Relaxed structures from a DFT study of these cases:
- HfCl4 adsorbed on a full inhibitor layer of ethanol (bound by EtOH + OH* → C2H5O* + H2O; 4.1 per nm²) on amorphous TiO2 with 4.1 OH per nm²
- the reaction [C2H5O]* + HfCl4 → Cl* + [C2H5O]HfCl3 at a full inhibitor layer of ethanol (bound by EtOH + OH* → C2H5O* + H2O; 4.1 per nm²) on amorphous TiO2 with 4.1 OH per nm²
- HfCl4 adsorbed on a full inhibitor layer of ethanol (bound by EtOH + OH* → C2H5O* + H2O; 4.1 per nm²), less one molecule per cell, on amorphous TiO2 with 4.1 OH per nm²
- the reaction O-H* + HfCl4 → O-HfCl3* + HCl at a full inhibitor layer of ethanol (bound by EtOH + OH* → C2H5O* + H2O; 4.1 per nm²), less one molecule per cell, on amorphous TiO2 with 4.1 OH per nm²
- the reaction [C2H5O]* + HfCl4 → Cl* + [C2H5O]HfCl3 at a full inhibitor layer of ethanol (bound by EtOH + OH* → C2H5O* + H2O; 4.1 per nm²), less one molecule per cell, on amorphous TiO2 with 4.1 OH per nm²

They can include metastable forms and reference structures, such as a clean host or a free molecule. Learned potentials proposed many of the starting structures, and made any amorphous part.

A slab (C10Cl4H26HfO75Ti36), relaxed in r2SCAN+rVV10 with the first 47 atoms held:
152
Lattice="13 0 0 -6.5 11.2583 0 0 0 27.5" pbc="T T F"
O 7.145 3.862 6
O -3.152 5.491 6.403
O 4.19 3.112 6.476
O 3.922 0.177 6.751
Ti 8.773 4.061 6.781
O -2.293 8.465 6.923
O 9.6 2.466 7.042
Ti 5.65 3.967 7.069
Ti -2.344 6.75 7.476
Ti 3.905 1.723 7.724
O 5.365 5.664 7.66
Ti -2.189 10.043 7.885
O -0.652 6.258 7.987
Ti 9.406 1.253 8.396
O 8.118 4.448 8.43
O 4.618 8.38 8.356
O 4.009 11.092 8.418
O 5.609 2.754 8.466
O 7.615 0.843 8.588
O 2.293 1.978 8.579
O -0.467 9.516 8.633
O -3.709 9.711 8.83
Ti 5.281 6.845 9.042
O 4.681 0.531 9.054
O -3.212 6.684 9.059
O 7.301 7.459 9.077
O 1.489 4.777 9.332
O 6.505 10.214 9.357
Ti 4.756 9.804 9.48
Ti 6.247 1.338 9.596
Ti 8.244 5.801 9.605
Ti 0.101 5.889 9.558
Ti -5.105 9.102 9.731
O 9.809 2.031 9.945
O 3.756 6.204 9.909
Ti 1.299 1.832 10.098
Ti 0.307 9.35 10.187
O 2.165 9.78 10.227
O -0.526 1.768 10.281
O 6.402 5.481 10.282
O 0.693 7.411 10.531
Ti 2.87 4.807 10.566
O -1.097 5.112 10.661
O 4.293 3.589 10.766
O 5.373 8.192 10.752
O -0.17 11.157 10.923
O 1.778 0.325 10.963
O 6.787 2.575 11.128
Ti 10.993 1.416 11.203
O 8.902 5.037 11.155
O -1.403 8.98 11.247
O 4.387 10.732 11.249
O 1.793 3.084 11.327
Ti 5.796 4.26 11.44
O -4.418 8.761 11.451
Ti -2.444 4.944 11.825
Ti 2.688 10.049 11.925
O 1.992 5.448 12.126
O 10.694 3.057 12.162
O 8.847 0.678 12.254
O 4.671 5.65 12.314
Ti -2.831 8.609 12.303
Ti 1.455 7.269 12.368
Ti 5.043 7.594 12.378
O 3.145 8.197 12.389
O 0.937 9.364 12.373
O -2.472 6.775 12.502
Ti 2.203 0.146 12.734
Ti 7.507 1.768 12.675
Ti -0.718 10.364 12.673
O -2.678 10.594 12.752
O 6.795 7.006 13.002
O 11.934 1.205 13.12
Ti 1.863 3.5 13.195
O 6.184 3.965 13.411
O 5.559 9.081 13.41
O 6.31 0.688 13.506
O 2.286 1.733 13.521
O 0.461 7.013 13.748
O -5.473 10.397 13.702
O -2.14 4.796 13.774
Ti -1.449 3.002 13.884
O -1.11 9.072 13.941
O 0.279 3.569 14.004
Ti 7.347 8.384 13.965
O 8.292 2.711 14.096
Ti 4.696 5.072 14.101
O -3.753 8.175 14.077
Ti 5.543 10.879 14.055
O 3.229 4.105 14.283
O 3.679 10.556 14.312
Ti -2.882 6.45 14.362
O 4.258 6.872 14.506
H 7.212 0.345 14.898
O 8.591 5.621 14.898
Ti 7.386 4.305 14.997
O 1.548 9.109 15.156
Ti -0.06 8.225 15.253
O 10.693 2.541 15.388
O 7.928 0.413 15.564
O 5.879 5.255 15.614
O -1.669 6.828 15.725
O 6.719 8.029 15.672
H -2.262 10.478 15.727
O 6.014 11.213 15.73
Ti 8.979 2.006 15.803
Ti 2.797 10.151 15.834
H 1.729 1.569 15.906
Ti 5.119 7.296 16.02
H -5.177 10.429 16.294
O 7.974 3.346 16.481
O -0.834 9.258 16.506
O 3.927 8.692 16.607
C -1.914 10.128 16.711
C -5.912 11.156 16.655
C 1.222 1.263 16.821
Cl 1.364 6.675 16.834
O 9.767 0.607 16.935
H -2.578 4.546 16.934
H 0.476 2.018 17.07
C -2.079 6.636 17.11
H 5.837 0.565 17.154
H -3.118 6.971 17.205
H -2.742 9.567 17.168
H -0.889 4.871 17.384
C -1.922 5.194 17.518
C 4.992 0.034 17.594
H 1.951 1.23 17.633
H 11.527 1.429 17.587
H 6.685 10.777 17.599
H 4.159 0.73 17.7
O 4.595 6.498 17.719
H -1.453 7.297 17.71
H 7.275 6.017 17.77
H 5.24 4.556 17.907
C 10.687 0.866 18
Hf 3.1 7.836 18.396
Cl 1.653 9.767 18.351
H 4.552 11.163 18.367
C 5.306 5.482 18.479
H -2.186 5.089 18.573
H -1.213 10.942 18.583
H 9.627 2.597 18.748
C 6.739 5.893 18.714
C 10.006 1.636 19.11
H 7.247 5.112 19.283
H 6.786 6.824 19.28
H 4.765 5.363 19.418
H 9.175 1.065 19.522
Cl 4.711 8.886 19.806
H 10.721 1.839 19.911
Cl 2.263 6.408 20.089

A slab (C10Cl4H26HfO75Ti36), relaxed in r2SCAN+rVV10 with the first 47 atoms held:
152
Lattice="13 0 0 -6.5 11.2583 0 0 0 27.5" pbc="T T F"
O 7.145 3.862 6
O -3.152 5.491 6.403
O 4.19 3.112 6.476
O 3.922 0.177 6.751
Ti 8.773 4.061 6.781
O -2.293 8.465 6.923
O 9.6 2.466 7.042
Ti 5.65 3.967 7.069
Ti -2.344 6.75 7.476
Ti 3.905 1.723 7.724
O 5.365 5.664 7.66
Ti -2.189 10.043 7.885
O -0.652 6.258 7.987
Ti 9.406 1.253 8.396
O 8.118 4.448 8.43
O 4.618 8.38 8.356
O 4.009 11.092 8.418
O 5.609 2.754 8.466
O 7.615 0.843 8.588
O 2.293 1.978 8.579
O -0.467 9.516 8.633
O -3.709 9.711 8.83
Ti 5.281 6.845 9.042
O 4.681 0.531 9.054
O -3.212 6.684 9.059
O 7.301 7.459 9.077
O 1.489 4.777 9.332
O 6.505 10.214 9.357
Ti 4.756 9.804 9.48
Ti 6.247 1.338 9.596
Ti 8.244 5.801 9.605
Ti 0.101 5.889 9.558
Ti -5.105 9.102 9.731
O 9.809 2.031 9.945
O 3.756 6.204 9.909
Ti 1.299 1.832 10.098
Ti 0.307 9.35 10.187
O 2.165 9.78 10.227
O -0.526 1.768 10.281
O 6.402 5.481 10.282
O 0.693 7.411 10.531
Ti 2.87 4.807 10.566
O -1.097 5.112 10.661
O 4.293 3.589 10.766
O 5.373 8.192 10.752
O -0.17 11.157 10.923
O 1.778 0.325 10.963
O 6.792 2.586 11.127
O 8.898 5.027 11.149
Ti 10.993 1.401 11.198
O 4.387 10.725 11.238
O 1.789 3.087 11.327
O -1.348 8.961 11.315
Ti 5.789 4.274 11.456
O -4.457 8.748 11.459
Ti -2.445 4.913 11.809
Ti 2.697 10.04 11.923
O 1.976 5.458 12.12
O 10.68 3.037 12.162
O 8.869 0.664 12.26
O 4.668 5.646 12.322
Ti -2.859 8.587 12.252
Ti 1.47 7.278 12.381
Ti 5.078 7.587 12.389
O 3.146 8.186 12.387
O 0.95 9.376 12.401
O -2.456 6.763 12.464
Ti 2.257 0.181 12.731
Ti 7.541 1.784 12.661
Ti -0.699 10.406 12.692
O -2.649 10.539 12.754
O 6.847 7.022 12.917
O 11.922 1.193 13.112
Ti 1.882 3.522 13.199
O 5.639 9.13 13.32
O 6.19 4.004 13.439
O 6.309 0.746 13.474
O 2.381 1.768 13.51
O -2.118 4.783 13.749
O -5.411 10.449 13.692
O 0.539 7.046 13.829
Ti 7.415 8.423 13.846
Ti -1.445 2.978 13.878
O 0.29 3.539 14.003
O -3.659 8.201 14.026
O 8.298 2.7 14.1
Ti 4.711 5.131 14.143
Ti 5.568 10.881 14.069
O -0.92 9.331 14.209
O 3.208 4.193 14.283
Ti -2.87 6.432 14.315
O 3.737 10.505 14.377
O 4.438 6.955 14.461
O 8.594 5.616 14.844
H 7.267 0.254 14.924
Ti 7.391 4.3 15.011
Ti -0.004 8.252 15.298
O 10.692 2.551 15.387
O 1.725 8.919 15.406
O 6.846 8.064 15.54
O 7.991 0.328 15.572
O -1.588 6.776 15.612
O 12.584 0.035 15.713
O 5.917 5.269 15.666
Ti 8.984 1.973 15.802
H 1.795 1.579 15.909
Ti 2.93 10.085 15.949
Ti 5.286 7.333 16.056
H -5.147 10.414 16.248
H -0.082 4.675 16.312
O 8.003 3.325 16.483
H -2.704 10.296 16.531
C -5.846 11.16 16.636
H -2.512 5.269 16.693
O 4.293 8.841 16.692
C 1.347 1.232 16.841
C -1.703 5.998 16.832
O -0.533 8.784 16.921
O 9.803 0.626 16.971
H -3.248 8.685 17.013
C -0.403 5.305 17.144
Cl 3.008 6.218 17.106
H 0.65 1.993 17.194
H 0.387 6.026 17.36
H 8.164 6.353 17.379
C -2.76 9.596 17.368
H 11.558 1.55 17.494
H 2.137 1.125 17.586
H -2 6.685 17.627
H 6.738 10.767 17.569
C -1.374 9.308 17.911
C 10.765 0.972 17.975
H -0.527 4.68 18.031
O 5.658 7.044 17.966
H -3.382 10.033 18.153
H 6.176 5.075 18.255
H -0.912 10.226 18.293
H 11.194 0.048 18.362
C 7.919 6.352 18.442
Cl 2.049 9.552 18.51
C 6.452 6.057 18.649
H 9.679 2.692 18.716
Hf 3.927 8.015 18.681
H -1.423 8.602 18.749
H 8.519 5.585 18.936
H 8.174 7.327 18.86
C 10.107 1.756 19.089
H 9.313 1.172 19.553
H 6.186 6.093 19.707
H 10.847 2.003 19.853
Cl 5.377 9.41 19.952
Cl 3.285 6.64 20.48

A slab (C10Cl4H26HfO75Ti36), relaxed in r2SCAN+rVV10 with the first 47 atoms held:
152
Lattice="13 0 0 -6.5 11.2583 0 0 0 27.5" pbc="T T F"
O 7.145 3.862 6
O -3.152 5.491 6.403
O 4.19 3.112 6.476
O 3.922 0.177 6.751
Ti 8.773 4.061 6.781
O -2.293 8.465 6.923
O 9.6 2.466 7.042
Ti 5.65 3.967 7.069
Ti -2.344 6.75 7.476
Ti 3.905 1.723 7.724
O 5.365 5.664 7.66
Ti -2.189 10.043 7.885
O -0.652 6.258 7.987
Ti 9.406 1.253 8.396
O 8.118 4.448 8.43
O 4.618 8.38 8.356
O 4.009 11.092 8.418
O 5.609 2.754 8.466
O 7.615 0.843 8.588
O 2.293 1.978 8.579
O -0.467 9.516 8.633
O -3.709 9.711 8.83
Ti 5.281 6.845 9.042
O 4.681 0.531 9.054
O -3.212 6.684 9.059
O 7.301 7.459 9.077
O 1.489 4.777 9.332
O 6.505 10.214 9.357
Ti 4.756 9.804 9.48
Ti 6.247 1.338 9.596
Ti 8.244 5.801 9.605
Ti 0.101 5.889 9.558
Ti -5.105 9.102 9.731
O 9.809 2.031 9.945
O 3.756 6.204 9.909
Ti 1.299 1.832 10.098
Ti 0.307 9.35 10.187
O 2.165 9.78 10.227
O -0.526 1.768 10.281
O 6.402 5.481 10.282
O 0.693 7.411 10.531
Ti 2.87 4.807 10.566
O -1.097 5.112 10.661
O 4.293 3.589 10.766
O 5.373 8.192 10.752
O -0.17 11.157 10.923
O 1.778 0.325 10.963
O 6.787 2.576 11.13
Ti 10.994 1.417 11.203
O 8.902 5.039 11.156
O -1.401 8.98 11.248
O 4.385 10.734 11.249
O 1.793 3.085 11.324
Ti 5.798 4.26 11.439
O -4.412 8.76 11.444
Ti -2.443 4.945 11.826
Ti 2.689 10.052 11.924
O 1.995 5.445 12.129
O 10.696 3.058 12.161
O 8.848 0.678 12.259
O 4.676 5.655 12.312
Ti -2.832 8.61 12.305
Ti 1.459 7.274 12.37
Ti 5.048 7.604 12.383
O 3.15 8.204 12.393
O 0.937 9.365 12.374
O -2.47 6.777 12.504
Ti 2.204 0.147 12.734
Ti 7.506 1.769 12.678
Ti -0.718 10.364 12.673
O -2.676 10.594 12.75
O 6.792 7.009 13.017
O 11.939 1.206 13.119
Ti 1.867 3.509 13.192
O 6.188 3.964 13.413
O 5.563 9.09 13.415
O 6.311 0.686 13.507
O 2.294 1.739 13.51
O -5.467 10.398 13.711
O -2.137 4.796 13.775
O 0.477 7.019 13.754
Ti -1.445 3.004 13.883
O -1.116 9.072 13.946
O 0.285 3.572 14.004
Ti 7.337 8.383 13.993
O 8.288 2.706 14.102
Ti 4.705 5.076 14.095
O -3.759 8.172 14.079
Ti 5.549 10.889 14.067
O 3.239 4.106 14.282
O 3.69 10.566 14.334
Ti -2.881 6.454 14.363
O 4.258 6.874 14.508
H 7.206 0.349 14.907
O 8.596 5.62 14.895
Ti 7.392 4.304 15.003
O 1.543 9.109 15.149
Ti -0.079 8.228 15.262
O 10.693 2.531 15.381
O 7.918 0.411 15.58
O 5.885 5.26 15.615
O -1.661 6.826 15.722
O 6.697 8.024 15.691
O 6.042 11.249 15.733
H 1.677 1.679 15.833
Ti 8.982 2 15.809
Ti 2.787 10.143 15.839
Ti 5.095 7.275 16.035
H -2.044 10.775 16.023
H -5.114 10.515 16.247
O 7.983 3.35 16.485
O -0.785 9.262 16.536
O 3.913 8.682 16.619
C -5.858 11.223 16.63
C 1.246 1.346 16.777
Cl 1.337 6.671 16.835
O 9.766 0.608 16.945
H -2.546 4.501 16.889
C -1.519 10.393 16.913
H 3.975 3.854 16.974
H 0.499 2.076 17.093
C -2.032 6.582 17.111
H -3.07 6.91 17.242
H -0.81 11.162 17.246
H -0.837 4.805 17.266
H 2.037 1.325 17.53
C -1.86 5.126 17.461
H 11.537 1.426 17.573
H -6.224 10.834 17.586
O 4.475 6.425 17.679
H -1.394 7.224 17.718
H -3.262 9.361 17.676
C 10.708 0.853 17.995
C 3.989 4.065 18.044
H 5.931 5.012 18.043
C -2.499 10.061 18.023
H 4.586 11.145 18.336
H 2.971 4.278 18.373
C 4.909 5.217 18.363
Hf 3.068 7.834 18.398
Cl 1.64 9.782 18.361
H -2.997 10.968 18.368
H -2.073 4.987 18.524
H 4.343 3.174 18.568
H 9.662 2.568 18.795
H -1.973 9.618 18.87
C 10.05 1.602 19.132
H 4.909 5.448 19.431
H 9.228 1.023 19.552
Cl 4.756 8.817 19.758
H 10.78 1.792 19.921
Cl 2.19 6.475 20.13

A slab (C10H26O75Ti36), relaxed in r2SCAN+rVV10 with the first 47 atoms held:
147
Lattice="13 0 0 -6.5 11.2583 0 0 0 27.5" pbc="T T F"
O 7.145 3.862 6
O -3.152 5.491 6.403
O 4.19 3.112 6.476
O 3.922 0.177 6.751
Ti 8.773 4.061 6.781
O -2.293 8.465 6.923
O 9.6 2.466 7.042
Ti 5.65 3.967 7.069
Ti -2.344 6.75 7.476
Ti 3.905 1.723 7.724
O 5.365 5.664 7.66
Ti -2.189 10.043 7.885
O -0.652 6.258 7.987
Ti 9.406 1.253 8.396
O 8.118 4.448 8.43
O 4.618 8.38 8.356
O 4.009 11.092 8.418
O 5.609 2.754 8.466
O 7.615 0.843 8.588
O 2.293 1.978 8.579
O -0.467 9.516 8.633
O -3.709 9.711 8.83
Ti 5.281 6.845 9.042
O 4.681 0.531 9.054
O -3.212 6.684 9.059
O 7.301 7.459 9.077
O 1.489 4.777 9.332
O 6.505 10.214 9.357
Ti 4.756 9.804 9.48
Ti 6.247 1.338 9.596
Ti 8.244 5.801 9.605
Ti 0.101 5.889 9.558
Ti -5.105 9.102 9.731
O 9.809 2.031 9.945
O 3.756 6.204 9.909
Ti 1.299 1.832 10.098
Ti 0.307 9.35 10.187
O 2.165 9.78 10.227
O -0.526 1.768 10.281
O 6.402 5.481 10.282
O 0.693 7.411 10.531
Ti 2.87 4.807 10.566
O -1.097 5.112 10.661
O 4.293 3.589 10.766
O 5.373 8.192 10.752
O -0.17 11.157 10.923
O 1.778 0.325 10.963
O 6.787 2.583 11.069
O 8.908 5.025 11.147
Ti 10.99 1.406 11.192
O 1.799 3.08 11.327
O -1.366 8.968 11.306
O 4.4 10.718 11.264
O -4.41 8.728 11.433
Ti 5.799 4.27 11.452
Ti -2.446 4.921 11.822
Ti 2.686 10.07 11.955
O 1.988 5.447 12.128
O 8.807 0.704 12.171
O 10.694 3.044 12.151
Ti -2.85 8.586 12.294
O 4.694 5.626 12.395
Ti 1.47 7.264 12.374
Ti 5.057 7.543 12.372
O 3.144 8.163 12.421
O 0.945 9.401 12.422
O -2.472 6.753 12.508
Ti 7.502 1.829 12.641
Ti -0.725 10.431 12.642
Ti 2.196 0.143 12.726
O -2.683 10.57 12.748
O 6.82 7.006 12.978
O 11.931 1.198 13.074
Ti 1.873 3.499 13.191
O 6.335 3.934 13.321
O 6.279 0.768 13.45
O 2.262 1.72 13.529
O 5.509 9.001 13.489
O -5.525 10.376 13.608
O -2.214 4.742 13.792
O 0.518 7.037 13.802
Ti -1.45 2.971 13.879
O 0.268 3.578 13.983
Ti 7.352 8.378 13.968
Ti 5.489 10.842 13.965
O 8.381 2.614 14.112
O -3.71 8.191 14.062
O -1.048 9.252 14.088
O 3.57 10.547 14.1
Ti 4.765 5.007 14.224
O 3.229 4.096 14.273
Ti -2.946 6.418 14.353
O 4.408 6.723 14.765
H 7.192 0.363 14.863
O 8.536 5.647 14.933
Ti 7.471 4.167 14.996
Ti -0.131 8.257 15.239
O 10.783 2.431 15.412
O 7.903 0.35 15.533
O 1.569 8.864 15.524
O -1.591 6.731 15.605
O 5.997 11.25 15.61
O 5.902 4.659 15.682
O 6.844 8.086 15.68
Ti 2.829 10.114 15.718
Ti 9.049 1.901 15.796
H 1.548 1.746 15.866
H 0.496 5.079 15.929
H -5.142 10.543 16.085
Ti 5.144 7.642 16.191
H -2.547 9.943 16.292
O 8.182 3.257 16.516
O 4.148 9.126 16.503
C -5.915 11.191 16.512
H -1.92 4.967 16.634
C -1.333 5.885 16.746
C 1.143 1.315 16.781
C 0.145 5.574 16.835
O -0.847 8.92 16.794
O 9.695 0.418 16.981
H 0.736 6.482 17.005
H -2.815 8.406 17.114
C -2.168 9.297 17.097
H 0.375 1.985 17.17
H 6.728 10.709 17.429
H 1.95 1.248 17.514
H 7.864 6.237 17.505
H -1.682 6.421 17.633
H 11.466 1.208 17.652
H 0.333 4.92 17.689
O 5.223 6.743 17.724
C 10.658 0.574 18.024
H 5.876 4.848 18.111
H 4.568 10.844 18.244
C -2.229 10.01 18.432
H -1.631 10.922 18.407
C 5.995 5.859 18.512
C 7.458 6.256 18.518
H -3.262 10.277 18.669
H 7.585 7.262 18.923
H 9.587 2.169 19.011
H 8.029 5.556 19.133
C 10.002 1.185 19.243
H -1.85 9.368 19.229
H 5.582 5.882 19.526
H 9.193 0.55 19.607
H 10.736 1.304 20.043

A slab (C10H26O75Ti36), relaxed in r2SCAN+rVV10 with the first 47 atoms held:
147
Lattice="13 0 0 -6.5 11.2583 0 0 0 27.5" pbc="T T F"
O 7.145 3.862 6
O -3.152 5.491 6.403
O 4.19 3.112 6.476
O 3.922 0.177 6.751
Ti 8.773 4.061 6.781
O -2.293 8.465 6.923
O 9.6 2.466 7.042
Ti 5.65 3.967 7.069
Ti -2.344 6.75 7.476
Ti 3.905 1.723 7.724
O 5.365 5.664 7.66
Ti -2.189 10.043 7.885
O -0.652 6.258 7.987
Ti 9.406 1.253 8.396
O 8.118 4.448 8.43
O 4.618 8.38 8.356
O 4.009 11.092 8.418
O 5.609 2.754 8.466
O 7.615 0.843 8.588
O 2.293 1.978 8.579
O -0.467 9.516 8.633
O -3.709 9.711 8.83
Ti 5.281 6.845 9.042
O 4.681 0.531 9.054
O -3.212 6.684 9.059
O 7.301 7.459 9.077
O 1.489 4.777 9.332
O 6.505 10.214 9.357
Ti 4.756 9.804 9.48
Ti 6.247 1.338 9.596
Ti 8.244 5.801 9.605
Ti 0.101 5.889 9.558
Ti -5.105 9.102 9.731
O 9.809 2.031 9.945
O 3.756 6.204 9.909
Ti 1.299 1.832 10.098
Ti 0.307 9.35 10.187
O 2.165 9.78 10.227
O -0.526 1.768 10.281
O 6.402 5.481 10.282
O 0.693 7.411 10.531
Ti 2.87 4.807 10.566
O -1.097 5.112 10.661
O 4.293 3.589 10.766
O 5.373 8.192 10.752
O -0.17 11.157 10.923
O 1.778 0.325 10.963
O 6.788 2.583 11.067
O 8.907 5.026 11.148
Ti 10.99 1.407 11.191
O 1.803 3.076 11.33
O -1.366 8.97 11.314
O 4.402 10.718 11.267
O -4.412 8.726 11.43
Ti 5.8 4.269 11.452
Ti -2.447 4.924 11.822
Ti 2.683 10.071 11.954
O 1.99 5.449 12.126
O 8.802 0.702 12.169
O 10.682 3.046 12.151
Ti -2.858 8.586 12.294
O 4.698 5.626 12.398
Ti 1.467 7.262 12.372
Ti 5.058 7.542 12.373
O 3.142 8.161 12.42
O 0.944 9.396 12.419
O -2.478 6.755 12.507
Ti 7.5 1.831 12.643
Ti -0.724 10.427 12.645
Ti 2.199 0.148 12.726
O -2.683 10.566 12.76
O 6.823 7.01 12.981
O 11.939 1.208 13.062
Ti 1.874 3.494 13.194
O 6.341 3.93 13.318
O 6.272 0.771 13.445
O 2.252 1.716 13.549
O 5.503 8.996 13.497
O -5.531 10.374 13.583
O -2.211 4.748 13.794
O 0.499 7.015 13.791
Ti -1.455 2.974 13.874
Ti 5.49 10.848 13.944
O 0.264 3.584 13.974
Ti 7.349 8.383 13.971
O 8.379 2.602 14.121
O -3.71 8.199 14.062
O -1.027 9.273 14.119
O 3.579 10.567 14.093
Ti 4.768 5.006 14.227
O 3.229 4.098 14.272
Ti -2.953 6.422 14.352
H 7.2 0.36 14.844
O 4.417 6.72 14.773
O 8.53 5.645 14.93
Ti 7.474 4.159 14.996
Ti -0.101 8.242 15.229
O 10.78 2.424 15.404
O 1.619 8.838 15.432
O 7.902 0.34 15.524
O -1.615 6.759 15.614
O 6.005 11.257 15.586
O 5.901 4.64 15.682
O 6.85 8.098 15.686
Ti 2.831 10.11 15.701
Ti 9.052 1.893 15.812
H 0.359 4.974 15.938
H -2.255 10.823 15.929
H -5.007 10.9 15.901
H 1.162 2.096 15.989
Ti 5.147 7.656 16.192
C 0.633 0.059 16.436
O 8.186 3.254 16.519
O 4.153 9.14 16.502
H -2.058 5.024 16.652
C 0.043 5.487 16.846
C -1.408 5.9 16.759
C 0.905 1.489 16.856
O -0.663 8.838 16.866
O 9.658 0.404 17.006
H 0.692 6.353 17.017
H -2.708 8.649 17.034
C -2.142 10.73 17.011
H 5.19 0.102 17.328
H 0.03 1.926 17.339
H -6.061 10.667 17.297
C -1.886 9.285 17.397
H 7.837 6.149 17.488
H -3.055 11.09 17.49
H 1.743 1.52 17.555
H -1.72 6.461 17.644
H 0.184 4.816 17.695
O 5.223 6.752 17.722
H 11.557 0.247 17.772
C 10.548 0.461 18.119
H 10.791 2.609 18.114
H 5.801 4.836 18.117
C 5.964 5.843 18.51
C 7.441 6.18 18.505
H -1.846 9.182 18.489
C 10.472 1.814 18.793
H 3.755 10.925 18.812
H 7.613 7.178 18.912
H 9.454 2.03 19.124
H 7.989 5.453 19.109
H 5.559 5.889 19.527
H 11.13 1.835 19.664

A slab (C10H26O75Ti36), relaxed in r2SCAN+rVV10 with the first 47 atoms held:
147
Lattice="13 0 0 -6.5 11.2583 0 0 0 27.5" pbc="T T F"
O 7.145 3.862 6
O -3.152 5.491 6.403
O 4.19 3.112 6.476
O 3.922 0.177 6.751
Ti 8.773 4.061 6.781
O -2.293 8.465 6.923
O 9.6 2.466 7.042
Ti 5.65 3.967 7.069
Ti -2.344 6.75 7.476
Ti 3.905 1.723 7.724
O 5.365 5.664 7.66
Ti -2.189 10.043 7.885
O -0.652 6.258 7.987
Ti 9.406 1.253 8.396
O 8.118 4.448 8.43
O 4.618 8.38 8.356
O 4.009 11.092 8.418
O 5.609 2.754 8.466
O 7.615 0.843 8.588
O 2.293 1.978 8.579
O -0.467 9.516 8.633
O -3.709 9.711 8.83
Ti 5.281 6.845 9.042
O 4.681 0.531 9.054
O -3.212 6.684 9.059
O 7.301 7.459 9.077
O 1.489 4.777 9.332
O 6.505 10.214 9.357
Ti 4.756 9.804 9.48
Ti 6.247 1.338 9.596
Ti 8.244 5.801 9.605
Ti 0.101 5.889 9.558
Ti -5.105 9.102 9.731
O 9.809 2.031 9.945
O 3.756 6.204 9.909
Ti 1.299 1.832 10.098
Ti 0.307 9.35 10.187
O 2.165 9.78 10.227
O -0.526 1.768 10.281
O 6.402 5.481 10.282
O 0.693 7.411 10.531
Ti 2.87 4.807 10.566
O -1.097 5.112 10.661
O 4.293 3.589 10.766
O 5.373 8.192 10.752
O -0.17 11.157 10.923
O 1.778 0.325 10.963
O 6.787 2.584 11.068
O 8.907 5.025 11.147
Ti 10.99 1.407 11.191
O 1.799 3.08 11.326
O -1.368 8.969 11.312
O 4.401 10.72 11.264
O -4.415 8.732 11.435
Ti 5.798 4.271 11.452
Ti -2.446 4.923 11.822
Ti 2.686 10.069 11.954
O 1.99 5.448 12.127
O 8.803 0.7 12.168
O 10.685 3.046 12.154
Ti -2.857 8.586 12.294
O 4.696 5.629 12.396
Ti 1.468 7.263 12.371
Ti 5.061 7.545 12.374
O 3.144 8.161 12.42
O 0.944 9.394 12.417
O -2.481 6.755 12.506
Ti 7.498 1.824 12.638
Ti -0.725 10.425 12.645
Ti 2.2 0.147 12.727
O -2.682 10.565 12.759
O 6.823 7.011 12.984
O 11.94 1.208 13.066
Ti 1.875 3.503 13.19
O 6.334 3.935 13.322
O 6.271 0.766 13.448
O 2.271 1.724 13.529
O 5.512 9.005 13.488
O -5.522 10.384 13.613
O -2.205 4.751 13.793
O 0.499 7.013 13.788
Ti -1.452 2.976 13.877
O 0.269 3.58 13.977
Ti 7.351 8.386 13.974
Ti 5.493 10.852 13.953
O 8.375 2.607 14.111
O -3.71 8.197 14.065
O -1.032 9.264 14.112
O 3.578 10.563 14.086
Ti 4.766 5.009 14.225
O 3.227 4.103 14.275
Ti -2.951 6.422 14.353
O 4.415 6.727 14.765
H 7.19 0.352 14.855
O 8.534 5.642 14.93
Ti 7.469 4.162 14.996
Ti -0.1 8.241 15.226
O 10.777 2.434 15.407
O 1.618 8.842 15.42
O 7.899 0.336 15.528
O 12.474 0.005 15.602
O -1.61 6.756 15.614
O 5.901 4.655 15.684
O 6.845 8.096 15.686
Ti 2.834 10.112 15.695
Ti 9.047 1.895 15.794
H 1.478 1.857 15.854
H 0.424 5.028 15.911
H -2.32 10.776 15.925
H -5.134 10.673 16.106
Ti 5.143 7.649 16.192
C 0.554 0.027 16.514
O 8.179 3.248 16.515
O 4.147 9.131 16.502
H -1.99 4.993 16.63
C -1.371 5.89 16.745
C 1.023 1.447 16.755
C 0.095 5.525 16.823
O -0.66 8.841 16.86
O 9.685 0.415 16.978
H 0.19 2.089 17.044
H 0.716 6.41 17
C -2.174 10.705 17.005
H -2.696 8.614 17.079
H 5.154 0.099 17.286
C -1.879 9.273 17.411
H 6.715 10.805 17.438
H 7.828 6.135 17.496
H -3.08 11.057 17.503
H 1.768 1.465 17.554
H -1.697 6.428 17.639
H 11.405 1.248 17.726
H 0.261 4.854 17.668
O 5.213 6.747 17.723
C 10.619 0.559 18.045
H 5.79 4.831 18.126
H 4.571 10.839 18.223
C 5.952 5.84 18.516
C 7.429 6.177 18.511
H -1.812 9.191 18.504
H 7.6 7.18 18.907
H 9.454 2.048 19.089
H 7.976 5.458 19.125
C 9.914 1.076 19.281
H 5.546 5.89 19.532
H 9.131 0.384 19.596
H 10.627 1.19 20.1
